Relaxed structures from a DFT study of a Si vacancy near the interface of SiO2 on Si0.75Ge0.25(001) strained to Si

They can include metastable forms and reference structures, such as a clean host or a free molecule. Learned potentials proposed many of the starting structures, and made any amorphous part.

A periodic cell (Ge40H12O138Si225, charge -1, net moment 1 μB), relaxed in HSE06:
415
Lattice="10.8886 10.8886 0 -10.8886 10.8886 0 0.5327 0.1803 30.2467" pbc="T T T"
O -8.085 8.169 0.185
O 2.781 8.222 0.185
O -2.576 2.711 0.283
O -2.583 13.588 0.281
H 1.648 13.459 0.364
Si 1.653 7.1 0.631
Si -6.956 9.289 0.641
Si 1.64 17.973 0.639
Si 3.876 9.366 0.666
Si -9.569 12.165 0.729
Si -6.41 15.018 0.716
Si 4.339 14.969 0.659
Si -3.402 7.376 0.783
Si 7.431 7.434 0.772
Si -1.719 9.143 0.84
Si -3.659 12.458 0.832
Si 7.234 12.456 0.789
Si -1.742 20.023 0.763
Si -1.443 3.765 0.857
Si -1.528 14.682 0.932
Si 1.096 12.252 1.013
Si 2.845 5.431 1.87
Si -5.328 8.125 1.923
Si 2.741 16.249 1.883
Si -2.56 5.51 1.991
Si 0.1 8.188 2.023
Si 5.555 8.26 1.951
Si -8.025 10.925 1.987
Si -2.64 16.46 1.995
Si 0.092 19.117 1.983
Si 2.746 10.944 2.05
Si 8.295 10.867 2.118
Si 5.645 13.64 2.067
Si 0.07 2.601 2.184
Si -2.642 10.853 2.197
Si -5.106 13.727 2.186
Si -0.287 13.479 2.51
Si 1.537 4.058 3.316
Si 4.213 6.811 3.268
Si -9.397 9.561 3.344
Si -6.617 12.297 3.327
Si 4.171 17.613 3.254
Si -3.906 4.135 3.394
Si -1.185 6.779 3.403
Si -4.084 9.466 3.391
Si 1.429 9.552 3.407
Si 6.85 9.572 3.421
Si 4.176 12.298 3.36
Si 1.397 14.929 3.371
Si -1.2 17.717 3.363
Si 9.626 12.178 3.527
Si -3.671 15.033 3.579
Si -1.693 12.174 3.924
Si -8.01 8.161 4.647
Si -2.596 8.157 4.72
Si 2.866 8.178 4.684
Si -7.969 13.64 4.707
Si 2.82 13.641 4.737
Ge 5.518 16.314 4.745
Ge -5.299 16.358 4.698
Si -2.595 19.089 4.713
Si -2.579 2.756 4.78
Ge 0.17 5.387 4.761
Ge -5.324 10.895 4.778
Ge 5.499 10.926 4.797
Ge 0.065 16.305 4.792
Ge 0.146 21.719 4.838
Ge 0.034 10.827 4.864
Ge -3.556 12.244 5.826
Si -1.456 14.888 5.973
Ge -3.949 6.806 6.144
Ge 1.589 6.776 6.137
Si -6.705 9.493 6.118
Si 4.146 9.52 6.148
Ge -9.337 12.285 6.142
Si -6.6 14.956 6.103
Ge 1.52 17.719 6.118
Si -1.21 4.047 6.17
Ge 6.937 6.864 6.155
Si -1.239 9.385 6.221
Ge 1.451 12.283 6.167
Ge 6.929 12.302 6.179
Si 4.167 14.957 6.153
Si -1.267 20.379 6.177
Si -5.083 13.613 7.31
Si 0.148 2.719 7.547
Si -2.571 5.407 7.515
Si 2.947 5.395 7.525
Si 0.164 8.083 7.541
Si -5.342 8.179 7.517
Si 5.542 8.22 7.528
Si -2.544 10.838 7.509
Si -7.991 10.875 7.506
Si 2.821 10.882 7.525
Si 8.305 10.89 7.538
Si 5.537 13.648 7.543
Si 0.007 13.683 7.454
Si -2.544 16.329 7.467
Si 2.853 16.332 7.532
Si 0.136 19.067 7.519
Si -6.54 12.281 8.712
Si 1.466 14.943 8.833
Si -3.878 14.964 8.824
Si -1.221 17.694 8.844
Si 1.562 4.049 8.866
Si -1.216 6.756 8.876
Si 4.225 6.826 8.894
Si -3.951 9.52 8.857
Si 1.492 9.491 8.876
Si 6.926 9.544 8.886
Si -1.238 12.259 8.866
Si 4.173 12.271 8.856
Si 9.652 12.261 8.902
Si 6.956 14.958 8.886
Si 4.199 17.712 8.892
Si 1.514 20.416 8.862
Si -2.571 8.151 10.191
Ge -5.328 10.913 10.223
Si -7.901 13.601 10.169
Si 2.857 13.634 10.23
Ge -5.277 16.302 10.231
Ge 0.122 16.302 10.239
Si -2.578 19.051 10.194
Ge 0.155 5.379 10.255
Si 2.864 8.185 10.267
Ge 0.118 10.863 10.255
Ge 5.529 10.921 10.254
Si -2.572 13.624 10.257
Si 8.307 13.627 10.282
Ge 5.581 16.327 10.266
Si 2.858 19.087 10.261
Ge 0.133 21.75 10.267
Si -1.276 9.475 11.609
Si -6.703 9.576 11.638
Ge -9.287 12.257 11.605
Si -6.636 14.946 11.64
Si -1.272 20.362 11.613
Si -1.211 4.054 11.677
Ge -3.899 6.827 11.668
Ge 1.526 6.784 11.668
Si 4.176 9.563 11.658
Ge 1.542 12.249 11.651
Ge -3.978 12.302 11.68
Ge 6.897 12.303 11.697
Si -1.221 14.949 11.665
Si 4.214 14.952 11.651
Ge -3.893 17.703 11.657
Ge 1.518 17.678 11.659
Si 0.195 2.706 12.987
Si 2.942 5.41 13.032
Si 0.055 8.114 12.988
Si -5.323 8.24 12.962
Si 5.566 8.223 12.96
Si -2.644 10.814 12.962
Si 8.247 10.814 12.962
Si 0.158 13.603 13.012
Si 2.925 16.312 13.044
Si 0.055 19.001 12.992
Si -2.538 5.425 13.064
Si -8.007 10.901 13.1
Si 2.868 10.898 13.11
Si -5.343 13.669 13.136
Si 5.527 13.677 13.138
Si -2.539 16.308 13.065
Si -1.262 12.173 14.221
Si 9.649 12.172 14.2
Si 4.278 6.878 14.339
Si 1.433 9.436 14.299
Si 4.275 17.778 14.336
Si 1.439 20.33 14.289
Si 1.576 4.041 14.366
Si -4 9.523 14.397
Si 6.89 9.516 14.39
Si 1.564 14.932 14.375
Si -1.242 6.805 14.466
Si -6.7 12.307 14.533
Si 4.181 12.306 14.537
Si -3.9 15.018 14.472
Si 6.983 15.023 14.464
Si -1.241 17.687 14.467
Si 0.017 10.754 15.571
Si 10.91 10.754 15.565
Si 8.395 13.531 15.636
Si 2.82 8.151 15.677
Si -2.503 13.529 15.663
Si 2.817 19.045 15.673
Ge 0.221 5.409 15.755
Ge -5.109 5.748 15.814
Ge 5.781 5.741 15.819
Si -2.628 8.209 15.787
Si 8.258 8.203 15.781
Ge 0.212 16.294 15.771
Si 3.022 2.966 15.924
Ge -5.299 10.913 15.874
Ge 5.59 10.909 15.867
Si 3.017 13.854 15.927
O 1.057 0.873 16.333
O 1.064 11.767 16.319
Si -0.813 3.631 16.919
Si -0.811 14.51 16.94
Si 9.41 9.75 17.046
Si 4.21 15.493 17.049
Si 4.211 4.601 17.054
Si 1.817 6.567 17.086
Si -6.921 9.612 17.067
Si 3.976 9.606 17.071
Si -1.477 9.751 17.061
Si -3.583 12.054 17.118
Si 7.313 12.057 17.098
Si 1.816 17.459 17.083
Si 0.799 2.03 17.435
O 2.309 2.635 17.422
Si 0.806 12.906 17.44
O 2.312 13.52 17.429
Ge -3.958 7.182 17.501
Ge 6.934 7.177 17.498
O 3.029 5.602 17.618
O -2.515 10.908 17.617
O 8.379 10.912 17.603
O 3.031 16.496 17.613
H -7.855 10.542 17.756
H 3.039 10.536 17.756
H -1.275 4.028 18.26
O -5.861 14.875 18.322
H -1.264 14.899 18.287
O 5.029 14.881 18.316
O 1.09 7.202 18.397
O -0.894 8.962 18.378
O -4.073 12.919 18.412
O 6.823 12.929 18.388
O 1.097 18.1 18.395
O -0.894 19.852 18.362
Si -5.563 8.574 18.611
Si 5.337 8.569 18.615
O 0.295 1.305 18.79
O 0.312 12.15 18.783
Si -0.254 7.681 19.142
Si -4.566 14.303 19.086
Si 6.326 14.304 19.076
Si -0.254 18.575 19.13
O -3.34 4.486 19.154
O -1.302 6.435 19.202
O -3.341 15.372 19.155
O -1.296 17.322 19.188
Si -2.88 6.036 19.391
Si -2.873 16.922 19.383
O -4.986 9.874 19.452
O 5.927 9.865 19.454
O -6.146 7.555 19.767
O 4.757 7.552 19.776
Si 0.022 1.299 20.374
Si 0.03 12.157 20.367
O 0.176 8.17 20.623
O -5.053 13.999 20.58
O 5.839 13.991 20.568
O 0.167 19.072 20.609
O -1.558 12.097 20.736
O 9.326 12.127 20.755
O 0.661 2.652 20.947
Si -5.267 10.431 20.95
Si 5.632 10.431 20.946
O 0.667 13.517 20.925
O -3.14 6.327 20.982
O -10.2 10.823 20.954
O 0.694 10.803 20.973
O -6.258 11.7 21.025
O 4.631 11.693 21.001
O -3.124 17.221 20.974
O 3.252 3.012 21.236
O 3.256 13.888 21.229
Si -6.328 7.691 21.375
Si 4.58 7.694 21.384
Si 4.709 13.248 21.441
O -3.858 10.911 21.549
Si -6.184 13.26 21.454
Si 0.037 9.455 21.59
O 7.03 10.931 21.555
Si 0.035 20.363 21.57
O 1.589 5 21.713
O 1.59 15.874 21.664
O 3.044 18.168 21.741
Si 1.79 3.38 21.832
O 3.066 7.278 21.754
O -5.966 9.222 21.78
O 4.935 9.228 21.783
O -1.549 9.716 21.812
O 9.34 9.735 21.804
Si -2.304 11.146 21.828
Si 8.584 11.164 21.839
Si 1.789 14.256 21.808
O -5.359 6.707 22.199
O 5.561 6.724 22.214
Si -3.87 6.131 22.42
Si -3.841 17.024 22.418
Si 2.35 6.11 22.611
Si 2.32 16.99 22.578
O -3.924 4.577 22.885
O -3.903 15.467 22.873
O 0.747 9.179 23.004
O 5.208 13.432 22.969
O -5.688 13.457 22.982
O 0.758 20.085 22.975
O 1.567 2.821 23.326
O -2.163 11.811 23.283
O 8.725 11.813 23.302
O 1.555 13.716 23.307
O 3.489 5.278 23.398
O 3.447 16.171 23.396
O -3.178 6.976 23.617
O -3.124 17.854 23.611
O 1.386 6.761 23.722
O 1.308 17.628 23.653
Si -4.686 14.409 23.826
Si 6.185 14.395 23.829
H 2.007 3.229 24.076
H 1.969 14.146 24.059
Si 0.653 8.114 24.211
Si 0.663 19.013 24.172
O -0.869 7.742 24.508
O -0.861 18.725 24.542
O -3.683 13.452 24.643
Si -2.814 12.094 24.724
Si 8.081 12.101 24.745
O 7.195 13.451 24.657
Si 3.936 5.121 24.932
O 5.303 15.222 24.905
O -5.534 15.252 24.916
Si 3.903 16.013 24.926
Si -2.314 7.243 24.96
Si -2.285 18.145 24.966
O -3.732 10.821 25.169
O 7.174 10.824 25.2
O 1.306 8.732 25.535
O 1.416 19.589 25.457
O 2.774 4.195 25.586
O 4.058 6.569 25.614
O 2.719 15.129 25.599
O 4.068 17.464 25.596
O -1.585 12.341 25.736
O 9.318 12.365 25.748
O -2.19 5.852 25.792
O -2.101 16.756 25.787
O -2.935 8.407 25.908
O 7.925 8.384 25.917
O -5.451 8.835 26.01
O 5.416 8.84 25.994
H -8.015 10.642 26.149
H 2.833 10.647 26.137
Si -4.016 9.585 26.187
Si 6.857 9.573 26.192
O 0.763 2.711 26.418
O 0.722 13.597 26.382
Si -6.355 7.667 26.697
Si 4.518 7.678 26.7
Si -8.734 9.473 26.667
Si 2.123 9.496 26.704
Si -0.736 2.262 26.88
Si 2.028 3.598 26.891
Si -0.767 13.141 26.867
Si 1.995 14.455 26.879
O -1.536 3.637 27.22
O -1.574 14.509 27.209
Si -1.953 5.206 27.258
O -7.665 8.406 27.295
O 3.204 8.417 27.29
Si -1.929 16.092 27.256
O 3.069 13.484 27.587
O -3.968 10.232 27.677
O 6.884 10.193 27.692
O -7.796 13.569 27.682
O 5.222 15.047 27.682
O -5.626 15.073 27.708
O 1.061 20.863 27.749
O 1.58 4.841 27.804
O -5.519 6.836 27.815
O 5.355 6.863 27.831
O 1.107 10.026 27.849
O 1.576 15.626 27.892
O -0.759 6.052 27.983
O -5.547 12.359 28.028
O 5.348 12.357 27.993
O -3.32 16.29 28.037
O -0.735 16.874 28.038
O -3.336 5.338 28.075
O -0.585 12.097 28.089
O 10.337 12.097 28.099
Si -6.326 13.742 28.332
Si 4.511 13.707 28.276
Si 5.973 16.323 28.367
Si -4.886 16.365 28.376
Si 0.547 5.555 28.817
Si 11.032 10.799 28.796
Si -4.755 11.142 28.767
Si 6.119 11.146 28.756
Si 0.16 10.872 28.857
Si 0.553 16.374 28.891
O 9.932 9.796 29.437
O -0.902 9.85 29.536
O -5.799 10.177 29.543
O 1.355 6.741 29.554
H -3.103 7.301 29.589
H 7.685 7.387 29.581
O 5.047 10.252 29.575
O 1.367 17.595 29.56
O 7.195 11.842 29.727
O -3.716 11.834 29.779
O 0.016 4.454 29.86
O -6.407 14.027 29.922
O 4.327 13.994 29.856
H 2.41 2.439 30.047
O 0.04 15.317 29.991
O 5.715 16.221 29.967
O -5.083 16.271 29.983
O -9.868 11.274 30.057
O 1.018 11.489 30.067

A periodic cell (Ge40H12O138Si225, charge -2), relaxed in HSE06:
415
Lattice="10.8886 10.8886 0 -10.8886 10.8886 0 0.5327 0.1803 30.2467" pbc="T T T"
O -8.051 8.182 0.203
O 2.772 8.192 0.184
O -2.59 2.7 0.289
O -2.495 13.608 0.33
Si 1.644 7.071 0.636
Si 7.393 7.545 0.72
Si -1.732 9.055 0.738
Si -6.93 9.312 0.669
Si 3.86 9.334 0.686
Si -9.566 12.18 0.741
Si -6.459 14.991 0.662
Si 4.242 14.972 0.697
Si 1.668 17.989 0.665
Si -3.434 7.334 0.776
Si 9.149 9.18 0.761
Si -3.615 12.471 0.767
Si 7.215 12.452 0.802
Si -1.455 3.752 0.868
H 1.177 13.431 0.938
Si -1.555 14.772 1.065
Si 0.878 12.011 1.234
Si 2.845 5.401 1.869
Si -2.71 16.592 1.907
Si -2.581 5.491 1.999
Si -5.288 8.194 1.979
Si 0.094 8.165 2.012
Si 5.538 8.254 1.976
Si -2.593 10.789 2.039
Si -8.023 10.94 2.002
Si 2.704 16.277 1.965
Si 0.084 19.13 1.978
Si 2.751 10.883 2.078
Si 8.283 10.879 2.142
Si 5.601 13.631 2.054
Si -5.153 13.682 2.07
Si 0.056 2.592 2.2
Si -0.795 11.931 2.953
Si 1.531 4.049 3.327
Si 4.303 6.688 3.274
Si -9.401 9.576 3.348
Si -6.599 12.294 3.338
Si -3.657 14.95 3.349
Si 4.184 17.66 3.276
Si -3.939 4.124 3.39
Si -1.2 6.775 3.401
Si 1.548 9.4 3.435
Si -4.014 9.565 3.435
Si 6.841 9.572 3.438
Si 4.149 12.295 3.366
Si -1.207 14.164 3.374
Si 1.276 14.97 3.405
Si -1.206 17.724 3.367
Si 9.613 12.182 3.553
Si 2.963 8.043 4.699
Si -2.579 8.185 4.719
Si -7.942 8.258 4.663
Si -7.96 13.643 4.712
Si 2.793 13.692 4.703
Ge -5.192 16.218 4.7
Si -2.586 19.094 4.717
Si -2.601 2.761 4.788
Ge 0.161 5.388 4.761
Ge 0.166 10.775 4.777
Ge 5.485 10.93 4.805
Ge -5.201 11.056 4.849
Ge 5.524 16.341 4.751
Ge 0.21 16.487 4.879
Ge 0.145 21.725 4.852
Ge -3.579 12.616 5.923
Si -1.191 14.839 5.892
Ge -3.941 6.84 6.145
Si 4.183 9.465 6.144
Si -6.627 9.596 6.103
Ge 1.52 12.252 6.128
Si -6.605 14.936 6.143
Si 4.165 14.972 6.139
Ge -3.905 17.692 6.129
Si -1.224 4.056 6.173
Ge 1.561 6.783 6.156
Si -1.281 9.516 6.168
Ge -9.334 12.291 6.151
Ge 6.919 12.301 6.191
Ge 1.627 17.876 6.187
Si -1.265 20.382 6.191
Si -2.516 16.195 7.374
Si 0.14 2.726 7.548
Si -2.571 5.432 7.515
Si 2.928 5.401 7.529
Si -5.329 8.223 7.516
Si 0.128 8.169 7.491
Si 5.579 8.163 7.516
Si 2.856 10.848 7.509
Si -7.999 10.877 7.522
Si 8.304 10.891 7.545
Si -2.624 10.969 7.455
Si -5.213 13.562 7.451
Si 0.109 13.632 7.461
Si 5.535 13.666 7.542
Si 2.884 16.362 7.538
Si 0.129 19.09 7.562
Si -3.927 9.568 8.84
Si -6.637 12.282 8.816
Si 4.188 12.26 8.843
Si -3.904 14.947 8.824
Si 1.509 14.946 8.832
Si -1.226 17.614 8.788
Si 1.549 4.053 8.878
Si -1.218 6.807 8.852
Si 4.226 6.817 8.895
Si 1.493 9.501 8.867
Si 6.941 9.513 8.877
Si -1.238 12.266 8.851
Si 9.649 12.267 8.908
Si 6.958 14.975 8.885
Si 4.224 17.739 8.895
Si 1.504 20.433 8.891
Ge 0.144 5.413 10.237
Si -2.576 8.181 10.185
Ge -5.335 10.91 10.237
Ge 0.119 10.877 10.246
Ge 5.542 10.905 10.24
Si -7.96 13.611 10.237
Si 2.882 13.627 10.23
Ge -5.264 16.309 10.239
Ge 0.132 16.285 10.23
Si -2.561 19.004 10.165
Si 2.864 8.188 10.257
Si -2.568 13.631 10.251
Si 8.307 13.639 10.281
Ge 5.593 16.345 10.272
Si 2.862 19.095 10.268
Ge 0.131 21.77 10.29
Si -1.269 9.486 11.607
Ge 1.546 12.255 11.646
Si 4.228 14.954 11.65
Si -1.271 20.34 11.594
Si -1.214 4.076 11.67
Ge -3.889 6.846 11.671
Ge 1.528 6.791 11.667
Si -6.702 9.578 11.654
Si 4.176 9.566 11.652
Ge -9.322 12.27 11.662
Ge -3.975 12.306 11.678
Ge 6.901 12.297 11.688
Si -1.219 14.948 11.664
Si -6.635 14.956 11.65
Ge -3.893 17.71 11.664
Ge 1.522 17.672 11.651
Si 8.248 10.8 12.949
Si 0.168 2.727 13.014
Si 2.943 5.419 13.04
Si 0.058 8.121 12.988
Si -5.325 8.241 12.973
Si 5.566 8.231 12.962
Si -2.642 10.818 12.963
Si 0.16 13.604 13.012
Si 2.927 16.307 13.042
Si 0.06 18.995 12.987
Si -2.538 5.436 13.067
Si -8.01 10.903 13.115
Si 2.87 10.902 13.106
Si -5.341 13.671 13.139
Si 5.533 13.673 13.137
Si -2.536 16.311 13.065
Si -1.258 12.174 14.223
Si 9.63 12.171 14.204
Si 4.279 6.886 14.345
Si 1.437 9.44 14.301
Si 4.273 17.774 14.34
Si 1.436 20.326 14.292
Si 1.574 4.053 14.376
Si -3.999 9.527 14.401
Si 6.888 9.519 14.393
Si 1.565 14.931 14.376
Si -1.24 6.812 14.47
Si -6.7 12.313 14.541
Si 4.182 12.306 14.538
Si -3.898 15.02 14.472
Si 6.985 15.023 14.463
Si -1.238 17.687 14.466
Si 0.017 10.753 15.575
Si 10.906 10.757 15.561
Si 8.382 13.528 15.646
Si 2.818 8.155 15.685
Si -2.501 13.531 15.662
Si 2.814 19.043 15.678
Ge 0.218 5.418 15.766
Ge -5.112 5.742 15.816
Ge 5.784 5.744 15.822
Si -2.633 8.209 15.793
Si 8.263 8.206 15.781
Ge 0.214 16.295 15.774
Si 3.022 2.973 15.93
Ge -5.298 10.917 15.88
Ge 5.589 10.909 15.874
Si 3.014 13.853 15.929
O 1.06 0.88 16.318
O 1.061 11.76 16.335
Si -0.816 3.631 16.918
Si -0.812 14.512 16.942
Si 9.411 9.754 17.047
Si 4.213 4.608 17.059
Si 1.815 6.57 17.096
Si -6.922 9.611 17.069
Si 3.978 9.602 17.082
Si -1.48 9.75 17.064
Si -3.578 12.057 17.119
Si 7.306 12.055 17.111
Si 4.207 15.489 17.051
Si 1.816 17.458 17.091
Si 0.797 2.029 17.426
O 2.307 2.636 17.428
Si 0.802 12.906 17.447
O 2.309 13.519 17.433
Ge -3.963 7.176 17.506
Ge 6.946 7.176 17.502
O 3.032 5.609 17.628
O -2.511 10.911 17.624
O 8.377 10.912 17.611
O 3.03 16.494 17.622
H -7.855 10.538 17.764
H 3.049 10.532 17.779
H -1.273 4.018 18.264
O -5.856 14.884 18.328
H -1.269 14.904 18.288
O 5.025 14.873 18.319
O 1.086 7.199 18.41
O -0.897 8.96 18.383
O -4.063 12.929 18.413
O 6.815 12.918 18.411
O 1.097 18.098 18.406
O -0.893 19.853 18.364
Si -5.57 8.566 18.612
Si 5.353 8.566 18.618
O 0.29 1.289 18.773
O 0.309 12.156 18.795
Si -0.261 7.678 19.147
Si -4.563 14.307 19.091
Si 6.318 14.3 19.084
Si -0.253 18.58 19.137
O -3.344 4.477 19.159
O -1.311 6.433 19.215
O -3.341 15.379 19.183
O -1.294 17.328 19.21
Si -2.889 6.029 19.399
Si -2.871 16.929 19.407
O -4.986 9.86 19.461
O 5.933 9.871 19.452
O 4.801 7.546 19.793
O -6.162 7.55 19.77
Si 0.018 1.304 20.356
Si 0.014 12.156 20.375
O 0.165 8.166 20.63
O -5.057 13.985 20.58
O 5.823 14.004 20.579
O 0.167 19.087 20.614
O -1.576 12.093 20.739
O 9.323 12.136 20.743
O 0.655 2.667 20.909
Si 5.634 10.443 20.939
O 0.646 13.513 20.945
O -3.151 6.306 20.995
Si -5.28 10.421 20.953
O -10.202 10.838 20.956
O 0.675 10.8 20.983
O -6.274 11.689 21.018
O 4.625 11.699 20.989
O -3.114 17.226 21.004
O 3.244 3.005 21.216
O 3.237 13.884 21.233
Si -6.342 7.683 21.377
Si 4.606 7.703 21.396
Si -6.195 13.249 21.444
Si 4.694 13.251 21.443
O 7.028 10.949 21.55
Si 0.017 9.451 21.596
O -3.877 10.911 21.56
Si 0.034 20.377 21.574
O 1.596 5.013 21.665
O 3.086 7.286 21.744
O 1.572 15.869 21.677
O 3.032 18.156 21.749
Si 1.782 3.391 21.798
O -5.982 9.215 21.785
O 4.941 9.243 21.785
O -1.57 9.711 21.811
O 9.339 9.752 21.81
Si -2.321 11.143 21.832
Si 8.582 11.181 21.834
Si 1.773 14.252 21.822
O -5.375 6.698 22.202
O 5.584 6.754 22.255
Si -3.889 6.119 22.431
Si -3.828 17.021 22.45
Si 2.357 6.111 22.578
Si 2.302 16.986 22.591
O -3.958 4.569 22.911
O -3.919 15.455 22.868
O 0.717 9.171 23.012
O -5.707 13.444 22.975
O 5.183 13.423 22.975
O 0.76 20.1 22.977
O 1.541 2.843 23.292
O -2.173 11.807 23.287
O 8.717 11.843 23.291
O 1.545 13.709 23.32
O 3.489 5.264 23.359
O 3.416 16.161 23.421
O -3.196 6.964 23.626
O 1.389 6.751 23.691
O 1.283 17.635 23.651
O -3.098 17.802 23.669
Si -4.706 14.397 23.818
Si 6.15 14.383 23.849
H 1.971 3.254 24.046
H 1.929 14.152 24.08
Si 0.642 8.087 24.203
Si 0.664 19.03 24.177
O -0.871 7.68 24.503
O -3.704 13.443 24.638
O -0.861 18.766 24.561
Si -2.838 12.083 24.725
Si 8.067 12.098 24.74
O 7.164 13.438 24.671
Si 3.919 5.124 24.9
O -5.558 15.242 24.901
O 5.258 15.193 24.929
Si -2.327 7.226 24.968
Si 3.865 16 24.955
Si -2.258 18.14 25.017
O -3.765 10.811 25.15
O 7.179 10.802 25.174
O 1.444 19.595 25.449
O 1.292 8.697 25.529
O 2.738 4.223 25.553
O 4.05 6.579 25.563
O 2.668 15.144 25.639
O 4.046 17.453 25.612
O 9.297 12.356 25.749
O -2.237 5.848 25.822
O -1.623 12.323 25.751
O -2.922 8.419 25.894
O -2.007 16.781 25.869
O 7.926 8.377 25.952
O -5.448 8.8 26.006
O 5.42 8.834 25.96
H 2.861 10.607 26.03
Si -4.026 9.574 26.176
Si 6.854 9.571 26.188
H -7.995 10.645 26.154
O 0.732 2.725 26.36
O 0.687 13.579 26.369
Si -6.362 7.651 26.711
Si 4.519 7.672 26.662
Si -8.721 9.48 26.67
Si 2.143 9.491 26.656
Si -0.749 2.266 26.866
Si 1.996 3.603 26.85
Si -0.791 13.115 26.88
Si 1.952 14.426 26.904
O -1.559 3.629 27.218
O -1.59 14.482 27.238
Si -1.992 5.192 27.284
O -7.659 8.412 27.308
O 3.215 8.414 27.259
Si -1.915 16.07 27.328
O 3.03 13.436 27.573
O -7.824 13.556 27.61
O -3.981 10.224 27.66
O 6.852 10.22 27.673
O 5.161 15.018 27.728
O -5.644 15.059 27.658
O 1.062 20.871 27.734
O 1.539 4.827 27.782
O -5.536 6.81 27.828
O 5.352 6.846 27.781
O 1.164 10.071 27.797
O -0.799 6.035 28.012
O -5.582 12.341 27.98
O 1.525 15.546 27.966
O -3.342 16.268 28.034
O -0.527 1.23 28.088
O -3.38 5.289 28.098
O -0.591 12.066 28.092
O 5.293 12.356 28.099
O -0.758 16.791 28.21
Si -6.357 13.728 28.271
Si 4.426 13.694 28.338
Si -4.911 16.346 28.345
Si 5.929 16.29 28.4
Si -4.744 11.166 28.742
Si 0.525 5.534 28.822
Si 0.189 10.844 28.834
Si 11.051 10.819 28.789
Si 6.102 11.13 28.789
Si 0.573 16.317 29.021
O -0.841 9.748 29.442
O 9.939 9.838 29.433
O 1.357 6.707 29.549
H 7.63 7.493 29.532
H -3.231 7.24 29.606
O -5.751 10.217 29.584
O 5.068 10.191 29.597
O 1.421 17.572 29.58
O 7.204 11.809 29.743
O -3.661 11.921 29.659
O 0.006 4.428 29.865
O -6.467 14.022 29.851
O 4.14 14.029 29.897
O -5.139 16.263 29.944
O -9.83 11.287 30.035
O 1.035 11.463 30.049
O 5.653 16.194 29.993
H 2.384 2.484 30.074
O 0.155 15.307 30.207
